Relaxed surfaces of CsSi2Sc12Te12 (P21/m)

Miller indices refer to the conventional cell with roughly a = 7.1 Å, b = 8.2 Å, c = 26.3 Å, beta = 95.2°. A slab's termination, or an adsorbate's site, needn't be the most stable one. Unless it was free, the lattice is the bulk crystal's, which may come from another functional.

A (001) slab (2 Cs, 24 Sc, 4 Si and 24 Te atoms), relaxed in r2SCAN+rVV10:
54
Lattice="7.0981 0 0 0 8.1969 0 0 0 42.4489" pbc="T T F"
Cs 0.025 2.049 8.477
Te 2.434 2.049 11.101
Te 5.91 4.134 11.106
Te 2.374 6.148 11.052
Te 5.91 8.161 11.106
Sc 4.778 2.049 12.701
Sc 1.212 4.119 12.661
Sc 4.697 6.148 12.694
Sc 1.212 8.177 12.661
Te 3.561 0.004 14.523
Te 0.034 2.049 14.512
Te 3.561 4.095 14.523
Te 0.01 6.148 14.514
Sc 4.76 2.049 16.256
Sc 1.195 4.101 16.262
Sc 4.746 6.148 16.261
Sc 1.195 8.194 16.262
Te 5.931 -0.001 17.976
Te 2.386 2.049 17.97
Te 5.931 4.099 17.976
Te 2.382 6.148 17.976
Sc 3.565 0.002 19.864
Sc 0.019 2.049 19.863
Sc 3.565 4.097 19.864
Sc 0.016 6.148 19.863
Si 1.2 0 21.224
Si 4.751 2.049 21.224
Si 1.2 4.098 21.224
Si 4.747 6.148 21.224
Sc 2.384 2.049 22.586
Sc 5.933 4.1 22.585
Sc 2.381 6.148 22.586
Sc 5.933 8.195 22.585
Te 3.567 0.001 24.472
Te 0.017 2.049 24.473
Te 3.567 4.098 24.472
Te 0.014 6.148 24.478
Sc 1.205 0.003 26.187
Sc 4.752 2.049 26.188
Sc 1.205 4.096 26.187
Sc 4.738 6.148 26.193
Te 2.39 2.049 27.934
Te 5.936 4.102 27.926
Te 2.366 6.148 27.937
Te 5.936 8.193 27.926
Sc 4.72 6.148 29.748
Sc 1.188 0.02 29.788
Sc 4.801 2.049 29.755
Sc 1.188 4.078 29.788
Te 3.588 0.036 31.342
Te 3.588 4.063 31.342
Te 7.064 6.148 31.348
Te 0.026 2.049 31.397
Cs 2.375 6.148 33.971

A (001) slab with Cs2 beyond the crystal's formula (6 Cs, 48 Sc, 8 Si and 48 Te atoms), relaxed in r2SCAN+rVV10:
110
Lattice="8.1969 0 0 0 14.1961 0 0 0 42.5791" pbc="T T F"
Cs 6.148 2.604 8.428
Cs 6.148 9.351 8.455
Cs 2.049 14.007 8.487
Te 4.114 1.173 11.149
Te 8.181 1.173 11.149
Te 2.049 4.708 11.111
Te 6.148 11.838 11.123
Te 6.148 4.77 11.199
Te 0.026 8.25 11.184
Te 4.073 8.25 11.184
Te 2.049 11.747 11.178
Sc 2.049 2.379 12.742
Sc 6.148 2.371 12.794
Sc 0.043 5.884 12.755
Sc 4.056 5.884 12.755
Sc 2.049 9.427 12.796
Sc 6.148 9.455 12.761
Sc 4.1 12.982 12.756
Sc 8.195 12.982 12.756
Te 0.007 3.531 14.589
Te 4.092 3.531 14.589
Te 2.049 7.072 14.611
Te 6.148 7.073 14.581
Te 4.104 10.631 14.589
Te 8.191 10.631 14.589
Te 2.049 14.188 14.563
Te 6.148 14.179 14.57
Sc 2.049 2.342 16.322
Sc 6.148 2.347 16.309
Sc 4.11 5.893 16.335
Sc 8.185 5.893 16.335
Sc 6.148 9.44 16.322
Sc 2.049 9.454 16.327
Sc 0.002 13.004 16.31
Sc 4.096 13.004 16.31
Te 4.101 1.165 18.037
Te 8.195 1.165 18.037
Te 2.049 4.711 18.039
Te 6.148 4.705 18.047
Te 0 8.265 18.042
Te 4.098 8.265 18.042
Te 2.049 11.82 18.035
Te 6.148 11.816 18.032
Sc 0.004 3.531 19.929
Sc 4.095 3.531 19.929
Sc 2.049 7.081 19.928
Sc 6.148 7.082 19.928
Sc 4.1 10.632 19.928
Sc 8.196 10.632 19.928
Sc 2.049 14.18 19.929
Sc 6.148 14.175 19.929
Si 2.049 2.349 21.292
Si 6.148 2.349 21.287
Si 0 5.898 21.29
Si 4.099 5.898 21.29
Si 2.049 9.447 21.289
Si 6.148 9.447 21.29
Si 0 12.996 21.289
Si 4.098 12.996 21.289
Sc 6.148 4.714 22.65
Sc 4.102 1.167 22.65
Sc 8.193 1.167 22.65
Sc 2.049 4.719 22.65
Sc 0.001 8.262 22.651
Sc 4.097 8.262 22.651
Sc 2.049 11.812 22.651
Sc 6.148 11.814 22.651
Te 0.002 3.533 24.542
Te 4.096 3.533 24.542
Te 2.049 7.079 24.547
Te 6.148 7.074 24.544
Te 0 10.63 24.537
Te 4.099 10.63 24.537
Te 2.049 14.189 24.533
Te 6.148 14.183 24.54
Sc 0.012 13.001 26.244
Sc 4.087 13.001 26.244
Sc 2.049 2.351 26.27
Sc 6.148 2.357 26.257
Sc 4.101 5.89 26.269
Sc 8.195 5.89 26.269
Sc 6.148 9.441 26.252
Sc 2.049 9.454 26.257
Te 4.105 1.167 27.99
Te 8.19 1.167 27.99
Te 2.049 4.715 28.009
Te 6.148 4.706 28.016
Te 0.006 8.263 27.99
Te 4.093 8.263 27.99
Te 2.049 11.821 27.998
Te 6.148 11.822 27.968
Sc 2.049 2.327 29.785
Sc 6.148 2.32 29.837
Sc 0.001 5.912 29.823
Sc 4.097 5.912 29.823
Sc 2.049 9.439 29.818
Sc 6.148 9.467 29.783
Sc 4.141 13.01 29.824
Sc 8.154 13.01 29.824
Te 0.016 3.525 31.43
Te 4.083 3.525 31.43
Te 6.148 7.148 31.401
Te 4.124 10.644 31.395
Te 8.171 10.644 31.395
Te 2.049 14.124 31.38
Te 2.049 7.056 31.456
Te 6.148 14.187 31.468
Cs 6.148 4.888 34.092
Cs 2.049 9.544 34.125
Cs 2.049 2.094 34.151

A (001) slab with Cs2Sc16Te24 beyond the crystal's formula (4 Cs, 40 Sc, 4 Si and 48 Te atoms), relaxed in r2SCAN+rVV10:
96
Lattice="7.0981 0 0 0 8.1969 0 0 0 62.1553" pbc="T T F"
Te 5.913 0.001 8.157
Te 2.363 2.049 8.161
Te 5.913 4.098 8.157
Te 2.368 6.148 8.163
Sc 3.549 0.003 9.689
Sc 7.092 2.049 9.689
Sc 3.549 4.095 9.689
Sc 7.095 6.148 9.684
Te 4.732 2.049 11.611
Te 1.182 4.1 11.601
Te 4.729 6.148 11.605
Te 1.182 8.196 11.601
Sc 0.021 2.049 13.438
Sc 7.089 6.148 13.442
Sc 3.539 4.107 13.454
Sc 3.539 8.189 13.454
Te 5.918 0.009 15.04
Te 2.394 2.049 15.046
Te 5.918 4.089 15.04
Te 2.329 6.148 15.045
Cs 0.117 2.049 18.028
Cs 4.633 6.148 17.961
Te 2.422 2.049 20.947
Te 2.354 6.148 20.942
Te 5.929 4.107 20.951
Te 5.929 8.188 20.951
Sc 1.21 0.009 22.525
Sc 4.759 2.049 22.542
Sc 1.21 4.09 22.525
Sc 4.725 6.148 22.542
Te 3.566 0.001 24.375
Te 0.022 2.049 24.372
Te 3.566 4.098 24.375
Te 0.016 6.148 24.365
Sc 4.753 2.049 26.114
Sc 1.199 4.103 26.115
Sc 4.75 6.148 26.111
Sc 1.199 8.193 26.115
Te 5.932 -0.001 27.83
Te 2.383 2.049 27.826
Te 5.932 4.099 27.83
Te 2.385 6.148 27.83
Sc 3.566 0.001 29.716
Sc 0.017 2.049 29.716
Sc 3.566 4.097 29.716
Sc 0.017 6.148 29.716
Si 1.2 0 31.078
Si 4.75 2.049 31.078
Si 1.2 4.098 31.078
Si 4.748 6.148 31.077
Sc 2.383 2.049 32.439
Sc 5.932 4.1 32.439
Sc 2.383 6.148 32.439
Sc 5.932 8.196 32.439
Te 3.566 0.001 34.326
Te 0.015 2.049 34.326
Te 3.566 4.098 34.326
Te 0.017 6.148 34.329
Sc 1.201 0.004 36.041
Sc 4.748 2.049 36.044
Sc 1.201 4.094 36.041
Sc 4.745 6.148 36.041
Te 2.384 2.049 37.791
Te 5.932 4.099 37.781
Te 2.378 6.148 37.783
Te 5.932 8.196 37.781
Sc 4.773 2.049 39.613
Sc 1.19 4.107 39.631
Sc 4.738 6.148 39.613
Sc 1.19 8.188 39.631
Te 3.569 0.009 41.205
Te 0.046 2.049 41.213
Te 3.569 4.09 41.205
Te 7.076 6.148 41.209
Cs 2.283 6.148 44.127
Cs 4.865 2.049 44.195
Te 0.07 2.049 47.111
Te 3.58 4.108 47.116
Te 0.006 6.148 47.11
Te 3.58 8.188 47.116
Sc 5.959 0.008 48.701
Sc 2.409 2.049 48.714
Sc 5.959 4.09 48.701
Sc 2.379 6.148 48.717
Te 4.765 6.148 50.544
Te 1.218 0.001 50.554
Te 4.769 2.049 50.55
Te 1.218 4.097 50.554
Sc 2.403 2.049 52.471
Sc 5.949 4.102 52.466
Sc 2.405 6.148 52.467
Sc 5.949 8.194 52.466
Te 3.585 -0.001 53.999
Te 0.032 2.049 53.992
Te 3.585 4.099 53.999
Te 0.037 6.148 53.994
